Relaxed surfaces of NaVN2 (Pna21)

Miller indices refer to the conventional cell with roughly a = 5.5 Å, b = 7.1 Å, c = 5.3 Å. A slab's termination, or an adsorbate's site, needn't be the most stable one. Unless it was free, the lattice is the bulk crystal's, which may come from another functional.

A (120) slab (64 N, 32 Na and 32 V atoms), relaxed in r2SCAN with the first 50 atoms held:
128
Lattice="10.7511 0 0 0 13.2708 0 0 0 26.9386" pbc="T T F"
N 2.353 11.209 11.374
N 7.728 11.209 11.374
N 5.041 2.801 11.459
N 10.416 2.801 11.459
N 4.446 13.207 11.766
N 9.821 13.207 11.766
Na 2.608 2.871 11.989
Na 7.983 2.871 11.989
Na 2.608 6.212 11.952
Na 7.983 6.212 11.952
V 2.705 9.553 11.989
V 8.08 9.553 11.989
V 2.705 12.866 11.995
V 8.08 12.866 11.995
N 5.041 5.7 12.104
N 10.416 5.7 12.104
N 4.446 9.483 12.393
N 9.821 9.483 12.393
N 1.758 9.197 13.469
N 7.133 9.197 13.469
N 2.353 12.98 13.758
N 7.728 12.98 13.758
Na 5.296 2.538 13.874
Na 10.671 2.538 13.874
V 0.017 5.813 13.867
V 5.393 5.813 13.867
V 0.017 9.127 13.874
V 5.393 9.127 13.874
Na 5.296 12.468 13.91
Na 10.671 12.468 13.91
N 1.758 5.472 14.096
N 7.133 5.472 14.096
N 2.353 2.608 14.403
N 7.728 2.608 14.403
N 5.041 7.471 14.489
N 10.416 7.471 14.489
N 4.446 4.606 14.796
N 9.821 4.606 14.796
V 2.705 0.952 15.018
V 8.08 0.952 15.018
V 2.705 4.265 15.025
V 8.08 4.265 15.025
Na 2.608 7.541 15.018
Na 7.983 7.541 15.018
Na 2.608 10.882 14.982
Na 7.983 10.882 14.982
N 5.041 10.37 15.134
N 10.416 10.37 15.134
N 4.446 0.882 15.423
N 9.821 0.882 15.423
Na 0.028 3.234 7.793
Na 5.343 3.169 7.831
N 2.419 3.755 7.767
N 7.738 3.754 7.813
Na 5.388 6.473 7.822
Na 10.737 6.556 7.864
N 1.638 9.31 7.857
V 0.028 9.845 7.879
V 5.369 9.873 7.916
N 7.045 9.594 8.089
V 0.584 13.041 8.123
N 2.38 13.107 8.064
V 4.195 13.073 8.085
N 2.346 6.589 8.309
N 7.699 6.671 8.334
N 4.87 11.487 8.493
N 4.458 8.546 8.571
N 9.791 8.618 8.624
N 10.626 11.473 8.609
V 2.756 4.87 8.927
V 8.101 4.909 8.932
V 2.681 8.154 8.864
V 8.028 8.247 8.932
N 4.889 1.093 9.016
N 10.565 1.092 8.991
Na 8.143 1.796 9.045
Na 8.111 11.526 8.992
Na 2.54 11.023 9.129
Na 2.525 1.939 9.21
N 4.565 4.832 9.323
N 9.921 4.843 9.314
N 1.782 4.481 10.465
N 7.17 4.523 10.49
N 2.375 8.368 10.639
N 7.746 8.322 10.706
V 5.365 1.162 10.835
V 0.059 4.467 10.795
V 5.447 4.469 10.806
Na 5.272 7.77 10.841
Na 10.635 7.784 10.849
V 0.023 1.171 10.861
Na 5.335 11.178 10.902
N 7.11 0.788 11.008
Na 10.695 11.162 10.98
N 1.727 0.848 11.167
N 1.815 0.557 16.496
N 7.209 0.633 16.518
Na 5.221 3.432 16.691
Na 0.088 3.544 16.766
N 7.575 4.334 16.829
Na 5.21 7.55 16.772
V 0.022 0.482 16.938
V 5.411 0.528 16.94
N 2.485 4.3 16.878
Na 0.065 7.116 16.887
V 10.715 10.411 16.91
V 5.382 10.506 16.917
N 1.75 10.051 17.177
N 7.17 10.121 17.166
N 2.549 7.168 17.438
N 7.48 7.179 17.54
N 5.075 12.047 17.529
N 10.382 11.97 17.528
V 3.279 5.566 17.836
N 9.747 9.044 17.75
N 5.012 5.5 17.87
V 6.924 5.522 17.915
V 8.055 8.826 17.912
N 4.358 9.352 17.945
Na 2.698 12.138 17.936
Na 8.075 2.239 18.035
V 2.734 8.869 17.991
Na 8.041 12.212 17.968
N 5.014 1.605 18.119
N 10.45 1.637 18.076
Na 2.654 2.125 18.052
N 7.869 5.076 19.697
N 6.77 4.821 19.943

A (120) slab (64 N, 32 Na and 32 V atoms), relaxed in r2SCAN with the first 50 atoms held:
128
Lattice="10.7511 0 0 0 13.2708 0 0 0 26.9386" pbc="T T F"
N 2.353 11.209 11.374
N 7.728 11.209 11.374
N 5.041 2.801 11.459
N 10.416 2.801 11.459
N 4.446 13.207 11.766
N 9.821 13.207 11.766
Na 2.608 2.871 11.989
Na 7.983 2.871 11.989
Na 2.608 6.212 11.952
Na 7.983 6.212 11.952
V 2.705 9.553 11.989
V 8.08 9.553 11.989
V 2.705 12.866 11.995
V 8.08 12.866 11.995
N 5.041 5.7 12.104
N 10.416 5.7 12.104
N 4.446 9.483 12.393
N 9.821 9.483 12.393
N 1.758 9.197 13.469
N 7.133 9.197 13.469
N 2.353 12.98 13.758
N 7.728 12.98 13.758
Na 5.296 2.538 13.874
Na 10.671 2.538 13.874
V 0.017 5.813 13.867
V 5.393 5.813 13.867
V 0.017 9.127 13.874
V 5.393 9.127 13.874
Na 5.296 12.468 13.91
Na 10.671 12.468 13.91
N 1.758 5.472 14.096
N 7.133 5.472 14.096
N 2.353 2.608 14.403
N 7.728 2.608 14.403
N 5.041 7.471 14.489
N 10.416 7.471 14.489
N 4.446 4.606 14.796
N 9.821 4.606 14.796
V 2.705 0.952 15.018
V 8.08 0.952 15.018
V 2.705 4.265 15.025
V 8.08 4.265 15.025
Na 2.608 7.541 15.018
Na 7.983 7.541 15.018
Na 2.608 10.882 14.982
Na 7.983 10.882 14.982
N 5.041 10.37 15.134
N 10.416 10.37 15.134
N 4.446 0.882 15.423
N 9.821 0.882 15.423
Na 0.035 3.237 7.782
Na 5.343 3.178 7.822
N 2.42 3.77 7.763
N 7.739 3.754 7.81
Na 5.394 6.481 7.831
Na 0.002 6.541 7.868
N 1.662 9.321 7.856
V 0.04 9.819 7.896
V 5.394 9.858 7.936
N 7.078 9.585 8.064
V 0.592 13.067 8.137
N 2.388 13.131 8.052
V 4.199 13.104 8.069
N 2.361 6.596 8.312
N 7.712 6.668 8.336
N 4.888 11.511 8.415
N 10.594 11.491 8.531
N 4.473 8.547 8.614
N 9.818 8.594 8.659
V 2.761 4.876 8.928
V 8.105 4.905 8.933
V 2.69 8.159 8.878
V 8.041 8.242 8.936
N 4.898 1.107 9.018
N 10.558 1.111 8.997
Na 8.103 11.527 8.995
Na 8.147 1.814 9.064
Na 2.566 11.04 9.116
Na 2.534 1.961 9.215
N 4.571 4.831 9.323
N 9.924 4.835 9.313
N 1.784 4.482 10.464
N 7.173 4.521 10.491
N 2.368 8.363 10.648
N 7.743 8.322 10.707
V 5.367 1.163 10.836
V 0.062 4.466 10.795
V 5.45 4.469 10.807
V 0.024 1.172 10.864
Na 5.279 7.77 10.854
Na 10.645 7.78 10.865
Na 5.331 11.178 10.881
Na 10.689 11.16 10.947
N 7.112 0.79 11.009
N 1.729 0.848 11.162
N 1.816 0.557 16.496
N 7.209 0.632 16.518
Na 5.221 3.433 16.691
Na 0.086 3.55 16.769
N 7.576 4.333 16.829
Na 5.212 7.55 16.771
V 0.023 0.483 16.937
V 5.411 0.528 16.94
N 2.485 4.3 16.877
Na 0.064 7.118 16.889
V 10.716 10.412 16.911
V 5.383 10.507 16.917
N 1.75 10.053 17.176
N 7.172 10.124 17.164
N 2.549 7.168 17.438
N 7.483 7.177 17.538
N 5.074 12.048 17.528
N 10.384 11.972 17.528
V 3.28 5.566 17.835
N 9.751 9.048 17.759
N 5.013 5.501 17.869
V 6.925 5.523 17.914
V 8.057 8.827 17.905
N 4.361 9.352 17.945
Na 2.698 12.139 17.937
Na 8.077 2.242 18.032
V 2.736 8.869 17.987
Na 8.043 12.212 17.969
N 5.014 1.606 18.118
N 10.452 1.639 18.076
Na 2.652 2.127 18.053
N 7.869 5.075 19.698
N 6.769 4.826 19.947

A (011) slab (24 N, 12 Na and 12 V atoms), relaxed in r2SCAN with the first 16 atoms held:
48
Lattice="5.5665 0 0 0 9.0036 0 0 0 26.6667" pbc="T T F"
N 2.063 3.817 11.722
N 0.72 8.319 11.722
V 0.334 3.302 11.777
V 2.449 7.804 11.777
N 3.504 0.147 12.341
N 4.846 4.649 12.341
V 5.232 0.243 12.851
N 0.173 1.96 12.949
V 3.117 4.744 12.851
N 2.61 6.462 12.949
Na 2.41 1.735 13.841
Na 0.373 6.236 13.841
N 2.956 4.008 14.473
N 5.394 8.509 14.473
Na 5.193 3.218 14.944
Na 3.157 7.72 14.944
V 2.441 1.935 7.512
N 0.774 2.383 7.492
V 0.342 6.437 7.512
N 2.009 6.885 7.492
N 3.465 3.231 8.027
N 4.885 7.733 8.027
V 5.209 3.342 8.539
V 3.141 7.844 8.539
N 2.668 0.58 8.579
N 0.116 5.082 8.579
Na 0.359 0.405 9.399
Na 2.424 4.907 9.399
N 5.352 2.683 10.125
N 2.997 7.184 10.125
Na 3.129 1.885 10.673
Na 5.22 6.386 10.673
V 0.359 0.148 16.134
N 2.079 0.594 16.064
V 2.425 4.65 16.134
N 0.704 5.096 16.064
N 4.908 1.484 16.738
N 3.442 5.986 16.738
V 3.125 1.577 17.258
N 2.594 3.346 17.308
V 5.225 6.079 17.258
N 0.189 7.847 17.308
Na 0.34 3.259 17.919
Na 2.443 7.761 17.919
N 2.978 0.889 18.77
N 5.371 5.39 18.77
Na 5.215 0.246 19.073
Na 3.135 4.748 19.073

A (321) slab (56 N, 28 Na and 28 V atoms), relaxed in r2SCAN with the first 45 atoms held:
112
Lattice="10.5854 0 0 0.5314 12.9411 0 0 0 25.5702" pbc="T T F"
N 4.985 10.085 10.874
V 7.654 1.399 11.036
V 2.489 4.638 11.04
Na 7.931 7.963 10.986
Na 2.8 11.173 10.967
N 9.354 0.83 11.21
N 6.79 5.762 11.227
N 1.947 3.004 11.523
V 2.712 1.384 11.605
V 8.133 4.624 11.608
Na 3.031 7.947 11.621
N 1.105 9.448 11.563
Na 8.486 11.157 11.602
N 6.597 0.206 11.849
N 7.421 2.996 11.817
N 1.486 0.199 12.143
N 2.255 5.731 12.452
Na 10.656 6.819 12.545
V 10.344 0.284 12.617
Na 5.201 3.609 12.563
V 5.455 9.986 12.614
N 4.06 1.409 12.805
N 7.156 9.417 12.788
N 8.961 5.095 13.141
N 10.334 11.591 13.101
V 5.403 0.27 13.186
Na 0.301 3.593 13.198
Na 5.756 6.803 13.18
V 0.514 9.971 13.182
N 4.399 8.794 13.427
N 5.223 11.584 13.395
N 9.873 8.786 13.721
N 10.11 1.378 14.03
Na 7.926 2.466 14.122
Na 3.002 12.197 14.141
V 2.725 5.632 14.192
V 8.146 8.872 14.195
N 4.426 5.064 14.366
N 1.862 9.996 14.383
N 6.231 0.741 14.719
N 7.604 7.237 14.678
Na 3.026 2.45 14.757
V 8.37 5.618 14.76
V 3.205 8.857 14.763
Na 8.688 12.181 14.776
N 8.475 11.897 7.44
Na 1.037 3.876 7.571
N 9.857 5.518 7.875
Na 7.737 6.81 7.928
V 2.513 10.181 7.929
N 4.178 9.816 8.037
N 1.104 1.589 8.2
V 7.362 12.894 8.285
V 2.293 0.515 8.509
Na 8.065 3.781 8.478
N 6.086 5.052 8.547
N 2.116 11.778 8.545
Na 2.829 6.91 8.569
V 8.142 10.444 8.641
N 1.616 8.954 8.726
N 7.036 9.048 8.664
Na 10.45 12.567 8.959
N 7.303 1.436 9.185
V 5.308 9.114 9.328
Na 5.077 2.826 9.377
V 10.376 5.719 9.445
N 7.105 11.675 9.447
N 1.544 5.157 9.59
N 9.557 10.22 9.634
N 4.834 7.501 9.661
N 3.304 0.938 9.918
V 5.499 5.73 9.944
V 10.877 9.006 10.022
Na 10.682 2.554 10.168
N 10.145 7.459 10.165
N 9.366 4.519 10.373
N 4.187 4.621 10.601
Na 5.354 12.321 10.576
N 1.689 4.443 14.981
N 2.497 7.272 15.02
N 7.108 4.441 15.345
Na 5.946 10.671 15.294
Na 10.764 7.751 15.598
N 8.019 9.909 15.646
V 0.082 1.286 15.773
V 5.338 4.367 15.828
N 1.858 0.728 15.989
N 9.676 5.616 15.989
N 3.878 9.632 16.311
V 5.694 1.007 16.371
V 0.513 4.528 16.391
N 4.712 2.45 16.52
N 10.244 12.892 16.497
Na 1.323 11.154 16.584
N 5.022 12.459 16.612
N 10.419 2.757 16.652
Na 6.58 7.238 16.883
Na 8.142 3.319 17.147
N 5.049 5.356 17.115
V 3.037 0.36 17.226
Na 3.134 6.757 17.213
N 7.15 1.004 17.437
V 7.862 9.898 17.511
V 4.513 10.783 17.485
N 1.254 5.2 17.736
V 8.588 0.025 17.838
Na 3.271 3.946 17.939
N 6.032 10.171 17.961
N 8.402 8.456 18.056
N 8.793 11.383 18.225
N 3.132 11.949 18.173
Na 9.824 6.577 18.26

A (122) slab (48 N, 24 Na and 24 V atoms), relaxed in r2SCAN with the first 34 atoms held:
96
Lattice="9.0036 0 0 -3.2094 11.9391 0 0 0 26.6627" pbc="T T F"
N 4.008 6.723 11.21
N 0.147 0.252 11.431
N 6.462 1.304 11.675
Na 6.236 3.713 11.699
Na -1.284 6.707 11.723
V 4.744 0.796 11.767
V 0.092 9.752 11.771
N 5.11 9.372 11.859
N 1.44 10.939 11.916
N -0.494 4.45 12.091
N 0.608 8.12 12.344
Na 1.735 1.814 12.434
Na 3.218 4.808 12.458
V 4.594 7.78 12.535
V 6.037 10.763 12.531
N -1.25 10.326 12.805
N 4.008 1.533 13.221
N 5.941 7.001 13.442
Na 7.72 1.516 13.733
N 3.252 8.053 13.686
Na 3.027 10.461 13.709
V 0.092 4.562 13.782
V 1.535 7.545 13.778
N 5.11 4.182 13.87
N 1.44 5.748 13.927
N 5.3 11.199 14.101
N 0.608 2.93 14.355
Na -1.475 8.562 14.445
V 4.594 2.589 14.546
V 6.037 5.573 14.541
Na 0.008 11.556 14.469
N -1.25 5.135 14.816
N 0.798 8.281 15.232
N 5.941 1.81 15.452
N 1.83 9.308 7.479
Na 0.605 1.889 7.882
Na 2.146 5.087 7.868
N -2.902 11.508 7.936
N -0.603 7.62 8.002
V 4.556 11.015 8.049
N 2.665 2.815 8.187
N 3.854 6.584 8.232
V 3.164 8.281 8.317
V -1.195 6.131 8.562
V 0.637 8.787 8.697
N 4.48 9.362 8.716
Na 1.332 11.584 8.78
Na 5.911 2.481 8.92
N 6.856 0.135 9.161
N 0.135 5.288 9.31
Na 6.576 8.888 9.396
N 1.965 8.093 9.601
V 3.206 2.962 9.74
V 4.711 5.992 9.704
N 6.504 6.408 9.655
N 8.222 2.558 9.813
N 4.571 4.236 9.845
Na -1.393 11.891 9.794
N -0.224 9.826 9.94
N 3.852 1.315 10.312
V 7.757 0.986 10.52
V 0.178 3.913 10.529
Na 3.193 9.931 10.709
N 1.856 3.563 10.863
Na 1.635 6.401 10.967
N 3.227 2.917 15.721
Na 3.04 5.309 15.746
Na 4.649 8.228 15.72
V 1.517 2.395 15.839
V 5.901 11.305 15.798
N 1.46 0.672 16.007
N 1.84 10.8 16.079
N 5.477 5.991 16.192
N -2.512 9.681 16.232
Na 7.467 3.302 16.258
V 6.006 0.361 16.645
Na -0.439 6.761 16.604
V 1.425 9.179 16.645
N 4.575 11.757 16.823
N 0.598 3.128 17.369
N 2.891 8.158 17.47
Na 4.606 3.055 17.732
N 0.1 9.241 17.744
V 5.893 6.121 17.916
V -1.763 9.353 17.871
Na 0.119 11.643 17.984
N 5.396 0.881 18.081
N 7.431 4.922 18.142
N 1.262 5.789 18.126
V 0.107 4.475 18.339
N 6.397 7.691 18.271
Na 0.183 0.845 18.369
Na 4.449 9.921 18.355
V 2.716 6.795 18.487
N 4.163 5.861 18.65
N -2.196 10.592 18.862

A (110) slab (24 N, 12 Na and 12 V atoms), relaxed in r2SCAN:
48
Lattice="5.3755 0 0 0 9.1189 0 0 0 27.6163" pbc="T T F"
Na 2.676 8.954 7.187
N 5.072 9.016 7.428
Na 5.315 6.185 8.055
N 2.347 5.81 8.466
V 2.814 4.164 8.712
N 4.515 4.086 8.96
V 0.001 8.967 9.047
N 1.782 8.544 9.281
V 2.697 7.143 9.756
N 4.39 7.573 9.781
N 1.874 3.249 9.864
N 5.026 1.389 10.084
V 0.067 3.062 10.196
Na 2.65 1.117 10.702
Na 5.264 6.068 11.387
N 2.259 6.564 11.431
N 5.106 3.698 11.82
Na 2.614 4.235 12.013
Na 5.236 0.049 12.251
N 2.252 9.118 12.943
V 2.618 7.326 13.001
N 4.369 7.119 13.353
V 5.374 3.162 13.543
N 1.74 2.791 13.734
N 4.428 1.682 13.882
V 2.687 1.311 14.074
N 1.681 6.473 14.263
V 5.306 6.266 14.615
N 4.94 4.475 14.674
Na 2.548 4.424 15.366
Na 5.302 0.238 15.604
N 2.418 0.775 15.796
N 4.947 7.028 16.185
Na 2.576 7.524 16.23
Na 5.338 3.356 16.914
V 2.754 1.411 17.42
N 2.338 3.084 17.532
N 4.561 1.224 17.753
N 1.702 6.019 17.835
V 0.009 6.449 17.86
N 4.47 5.048 18.336
V 2.689 4.625 18.569
N 1.827 0.388 18.657
V 0.126 0.309 18.904
N 5.035 7.782 19.15
Na 2.627 7.407 19.562
N 2.384 4.577 20.188
Na 5.364 4.638 20.429

A (011) slab (24 N, 12 Na and 12 V atoms), relaxed in r2SCAN with the first 18 atoms held:
48
Lattice="5.5665 0 0 0 9.0036 0 0 0 27.7569" pbc="T T F"
N 2.956 4.008 11.722
N 5.394 8.509 11.722
Na 5.193 3.218 12.194
Na 3.157 7.72 12.194
V 0.334 0.092 13.339
N 2.063 0.608 13.284
V 2.449 4.594 13.339
N 0.72 5.11 13.284
N 4.846 1.44 13.903
N 3.504 5.941 13.903
V 3.117 1.535 14.413
V 5.232 6.037 14.413
N 2.61 3.252 14.511
N 0.173 7.754 14.511
Na 0.373 3.027 15.403
Na 2.41 7.529 15.403
N 2.956 0.798 16.035
N 5.394 5.3 16.035
N 0.004 3.178 7.474
Na 3.471 2.217 7.838
Na 0.091 5.774 7.875
N 2.296 3.919 8.93
V 0.528 3.299 9.01
N 0.732 8.032 8.952
V 2.47 7.844 9.114
N 3.469 0.231 9.475
N 5.01 4.571 9.822
V 5.264 0.138 10.044
N 0.306 1.734 10.048
V 3.278 4.737 10.122
N 2.835 6.546 10.147
Na 2.446 1.736 11.12
Na 0.478 6.231 11.125
Na 3.103 4.693 16.384
Na 5.221 8.949 16.651
V 2.499 1.496 17.625
N 0.696 1.951 17.602
N 1.986 6.486 17.625
V 0.329 5.901 17.682
N 3.556 2.973 18.044
N 4.848 7.171 18.266
V 5.213 2.956 18.546
N 2.738 0.32 18.813
V 3.093 7.466 18.792
N 0.248 4.528 18.975
Na 2.611 4.637 19.485
N 2.88 6.833 20.291
Na 0.262 6.918 20.436

A (212) slab (48 N, 24 Na and 24 V atoms), relaxed in r2SCAN with the first 40 atoms held:
96
Lattice="7.7384 0 0 3.7342 14.9541 0 0 0 25.7907" pbc="T T F"
V 5.889 3.658 10.814
N 6.892 2.165 10.91
N 6.912 5.131 10.867
N 1.987 5.913 10.877
N 7.723 14.391 11.145
Na 2.596 3.574 11.228
N 4.89 10.644 11.178
Na 3.926 12.888 11.182
N 1.175 0.119 11.527
N 2.794 8.681 11.569
Na 5.928 7.197 11.66
V 8.237 12.767 11.731
V 7.891 1.422 12.216
N 4.796 3.67 12.229
V 2.501 7.027 12.196
Na 4.598 1.288 12.617
V 5.889 10.636 12.681
N 6.912 12.108 12.735
N 9.725 12.89 12.745
N 6.892 9.142 12.778
N 1.156 2.667 13.046
Na 7.93 4.911 13.05
N 3.989 6.414 13.013
Na 10.335 10.551 13.095
N 6.798 0.704 13.437
N 8.914 7.097 13.395
Na 5.928 14.174 13.528
V 4.503 4.79 13.599
V 7.891 8.399 14.084
N 4.796 10.647 14.097
V 10.239 14.004 14.064
V 2.155 2.659 14.549
Na 4.598 8.265 14.485
N 3.158 1.165 14.645
N 3.178 4.131 14.602
N 5.991 4.913 14.613
N 8.894 9.644 14.913
Na 7.93 11.888 14.918
N 3.989 13.391 14.881
Na 6.601 2.574 14.963
Na 5.678 2.169 6.877
N 3.413 2.589 7.029
Na 2.214 0.565 7.167
Na 9.407 9.954 7.241
N 10.174 12.484 7.469
N 7.199 0.476 7.612
N 7.232 9.535 8.119
V 3.574 13.9 8.168
V 6.546 8.09 8.434
V 3.17 3.061 8.583
N 7.815 6.886 8.83
N 1.591 4.189 8.874
N 5.391 13.873 8.913
Na 8.149 2.111 9
Na 6.2 11.508 9.139
V 9.765 12.038 9.115
N 2.919 10.393 9.276
N 4.77 3.64 9.39
Na 3.923 6.005 9.402
N 2.756 1.504 9.502
N 5.042 8.198 9.464
Na 5.445 0.617 9.65
N 10.397 13.561 9.679
V 8.415 5.457 9.754
V 6.171 14.88 10.215
V 3.929 9.433 10.316
N 8.306 11.769 10.267
Na 8.469 9.361 10.458
Na 2.091 6.135 15.277
N 8.869 14.03 15.286
N 6.783 7.696 15.382
Na 1.209 0.277 15.533
V 4.431 11.783 15.506
V 6.402 6.033 15.903
V 4.427 0.492 15.977
N 0.952 2.524 16.156
V 9.766 9.575 16.527
N 3.184 11.074 16.453
N 7.836 5.309 16.708
Na 6.552 9.861 16.681
N 5.82 1.451 16.768
N 5.756 12.387 16.767
N 2.766 7.772 16.985
Na 4.533 3.65 17.066
N 5.082 6.081 17.144
Na 10.193 13.306 17.223
N 7.12 14.819 17.296
V 7.559 1.608 17.433
V 1.037 4.011 17.363
N 8.632 9.762 17.68
V 3.512 6.441 17.785
V 5.779 13.827 17.752
N 4.31 14.911 17.761
N 2.578 4.929 17.857
Na 8.233 7.405 17.87
N 7.844 2.986 18.485

A (221) slab (40 N, 20 Na and 20 V atoms), relaxed in r2SCAN with the first 30 atoms held:
80
Lattice="9.1189 0 0 3.398 11.62 0 0 0 24.9825" pbc="T T F"
V 2.084 5.694 10.635
N 5.407 7.588 10.603
Na 3.096 2.482 11.127
V 9.358 8.399 11.121
N 10.805 7.343 11.201
N 5.481 2.072 11.454
N 3.44 10.773 11.489
Na 8.111 5.193 11.599
V 5.207 11.087 11.651
N 9.756 9.971 11.876
N 8.001 7.642 12.039
Na 9.051 2.074 12.122
N 2.562 4.723 12.075
V 6.235 7.979 12.145
N 6.035 9.726 12.474
N 2.009 0.942 12.643
Na 4.948 4.785 12.595
V 11.202 10.667 12.675
N 7.407 0.697 13.24
V 5.96 1.753 13.16
Na 3.096 7.456 13.167
N 9.161 4.126 13.529
N 5.481 7.046 13.493
Na 8.111 10.167 13.639
V 1.809 4.441 13.69
N 6.358 3.325 13.916
N 4.603 0.996 14.079
N 11.681 9.696 14.114
V 2.837 1.333 14.184
Na 9.051 7.047 14.162
N 3.469 1.152 7.379
V 5.189 1.148 7.516
Na 3.501 7.366 7.546
N 0.498 1.612 7.897
N 5.737 6.626 8.053
V 9.706 9.506 8.12
N 9.309 11.27 8.096
Na 3.703 3.803 8.235
N 11.319 9.255 8.162
N 5.636 2.429 8.534
V 2.026 1.125 8.55
Na 8.035 6.298 8.738
V 9.519 3.177 9.137
Na 6.38 9.135 9.083
Na 8.194 0.169 9.203
N 2.046 2.653 9.433
N 8.794 8.66 9.375
N 3.388 5.847 9.474
N 9.77 4.916 9.581
V 5.212 6.144 9.561
N 5.692 11.442 9.919
N 8.142 2.608 10.143
V 6.374 2.961 10.155
Na 3.317 8.736 10.232
N 6.151 4.681 10.287
Na 8.301 11.462 10.473
Na 4.745 9.611 14.236
N 2.665 3.033 14.567
N 2.049 5.907 14.586
V 7.805 4.098 14.783
V 5.991 7.002 15.25
Na 8.791 0.936 15.251
N 7.365 5.889 15.386
N 2.191 0.273 15.565
Na 4.699 4.03 15.573
N 6.421 8.961 15.801
V 11.176 9.565 15.878
N 8.335 3.209 16.083
N 4.624 6.384 16.067
N 9.323 10.047 16.105
V 2.735 6.314 16.227
Na 4.966 0.573 16.375
N 11.053 7.994 16.453
Na 1.524 3.03 16.647
V 5.422 10.503 16.607
N 3.694 10.23 16.675
V 7.868 9.36 16.832
Na 8.925 5.343 17.209
N 2.198 5.187 17.289
N 6.996 10.514 17.715

A (100) slab (16 N, 8 Na and 8 V atoms), relaxed in r2SCAN:
32
Lattice="5.3755 0 0 0 7.2227 0 0 0 24.6103" pbc="T T F"
N 5.096 4.924 7.589
Na 2.659 4.567 7.698
N 4.414 0.557 7.892
V 2.738 0.849 7.885
N 1.851 6.676 8.323
Na 5.271 2.753 8.516
V 0.01 6.26 8.49
N 2.339 2.342 8.782
N 5.031 5.958 10.272
V 2.679 2.707 10.56
Na 2.599 6.303 10.594
N 4.408 3.09 10.757
N 1.743 4.113 11.075
Na 5.279 0.889 11.304
V 5.364 4.523 11.267
N 2.339 1.272 11.605
N 5.027 4.883 13.005
V 2.677 0.912 13.343
Na 2.592 4.5 13.306
N 4.431 0.502 13.535
N 1.72 6.702 13.853
Na 5.287 2.692 14.017
V 5.367 6.318 14.05
N 2.343 2.346 14.338
N 5.026 5.953 15.828
V 2.698 2.649 16.121
Na 2.583 6.364 16.094
N 4.539 3.064 16.288
N 1.726 4.168 16.718
V 0.05 4.46 16.725
Na 5.346 0.955 16.912
N 2.408 1.312 17.021

A (101) slab (24 N, 12 Na and 12 V atoms), relaxed in r2SCAN with the first 19 atoms held:
48
Lattice="7.2227 0 0 0 7.7384 0 0 0 26.4682" pbc="T T F"
N 6.693 2.942 11.277
N 2.324 3.75 11.325
N 3.082 6.563 11.517
Na 0.881 7.546 11.749
V 4.518 7.585 11.846
Na 4.493 3.14 12.268
V 0.907 3.235 12.31
N 5.935 6.582 12.325
N 4.141 0.94 13.21
N 1.287 1.747 13.258
N 0.529 4.561 13.45
Na 2.73 5.544 13.682
V 6.316 5.583 13.779
Na 6.341 1.138 14.201
V 2.705 1.233 14.244
N 4.899 4.58 14.259
N 6.693 6.677 15.144
N 2.324 7.484 15.191
N 3.082 2.559 15.384
N 4.233 4.353 6.806
Na 2.003 4.172 7.345
V 5.269 4.384 8.043
N 6.404 5.971 8.004
N 6.085 2.747 8.436
V 0.56 6.904 8.407
Na 4.41 7.156 8.512
N 1.762 5.819 9.028
N 0.397 0.562 9.471
N 4.302 4.816 9.557
V 6.287 1.82 9.869
Na 2.573 1.718 10.112
N 4.803 0.897 10.373
V 2.859 5.195 10.392
Na 6.509 5.141 10.514
Na 0.852 3.546 15.568
V 4.399 3.684 15.784
Na 4.444 6.709 16.011
V 0.851 7.193 16.194
N 5.789 2.918 16.453
N 0.44 0.894 17.001
N 3.578 4.698 17.097
Na 2.824 1.719 17.594
N 1.151 6.103 17.644
V 6.847 2.315 17.844
V 2.157 4.793 18.134
N 1.196 3.382 18.234
Na 6.864 7.313 18.994
N 6.009 1.707 19.098

A (130) slab (40 N, 20 Na and 20 V atoms), relaxed in r2SCAN with the first 32 atoms held:
80
Lattice="5.3755 0 0 0 18.1946 0 0 0 25.5886" pbc="T T F"
Na 2.608 0.815 10.732
N 2.353 11.078 10.794
N 2.353 14.044 10.947
Na 5.296 10.598 11.029
N 4.446 16.08 11.002
N 1.758 7.299 11.139
V 2.705 15.782 11.284
V 0.017 7.298 11.549
V 2.705 12.513 11.83
V 0.017 4.029 12.095
N 4.446 12.512 12.24
N 1.758 3.732 12.377
N 5.041 5.767 12.432
Na 2.608 9.213 12.35
Na 5.296 0.801 12.647
N 5.041 8.733 12.585
Na 2.608 5.925 12.942
N 2.353 16.187 13.003
N 2.353 0.958 13.157
N 4.446 2.994 13.212
Na 5.296 15.707 13.239
N 1.758 12.409 13.349
V 2.705 2.696 13.494
V 0.017 12.407 13.759
V 2.705 17.623 14.039
V 0.017 9.139 14.305
N 4.446 17.621 14.45
N 1.758 8.841 14.587
N 5.041 10.877 14.641
Na 2.608 14.322 14.56
N 5.041 13.843 14.795
Na 5.296 5.91 14.856
N 4.208 3.316 7.826
V 2.603 3.926 7.815
V 0.022 11.882 7.818
N 1.785 11.532 7.948
Na 2.726 17.173 8.039
N 5.063 13.401 8.214
N 5.072 16.746 8.247
Na 5.338 8.663 8.339
N 2.463 5.571 8.531
Na 2.608 13.717 8.588
N 1.651 2.764 8.68
Na 5.248 5.411 8.793
N 2.305 8.719 8.763
N 4.412 10.716 8.764
V 2.672 10.524 9.099
V 5.279 2.473 9.167
V 2.69 7.232 9.59
V 0.01 17.169 9.784
N 4.996 0.903 9.853
N 4.416 7.3 10.006
N 1.8 16.837 10.176
N 5.011 3.681 10.421
Na 2.734 4.252 10.49
Na 5.311 13.989 10.476
Na 0.046 2.474 15.098
Na 2.623 10.931 15.112
N 2.323 3.045 15.168
N 4.488 8.084 15.413
N 1.728 17.62 15.583
N 2.309 5.823 15.735
V 2.698 7.752 15.804
V 0.003 17.689 15.998
V 2.592 4.253 16.422
V 5.36 14.397 16.49
Na 2.56 1.315 16.796
N 1.724 14.205 16.824
N 4.992 16.201 16.826
N 4.339 3.962 16.909
Na 5.296 11.203 17
N 5.151 1.155 17.057
Na 2.65 16.257 17.25
N 2.384 8.174 17.341
N 2.375 11.519 17.375
Na 0.039 7.747 17.549
N 4.473 13.388 17.64
V 5.29 2.8 17.774
N 1.521 3.41 17.762
V 2.71 13.039 17.77
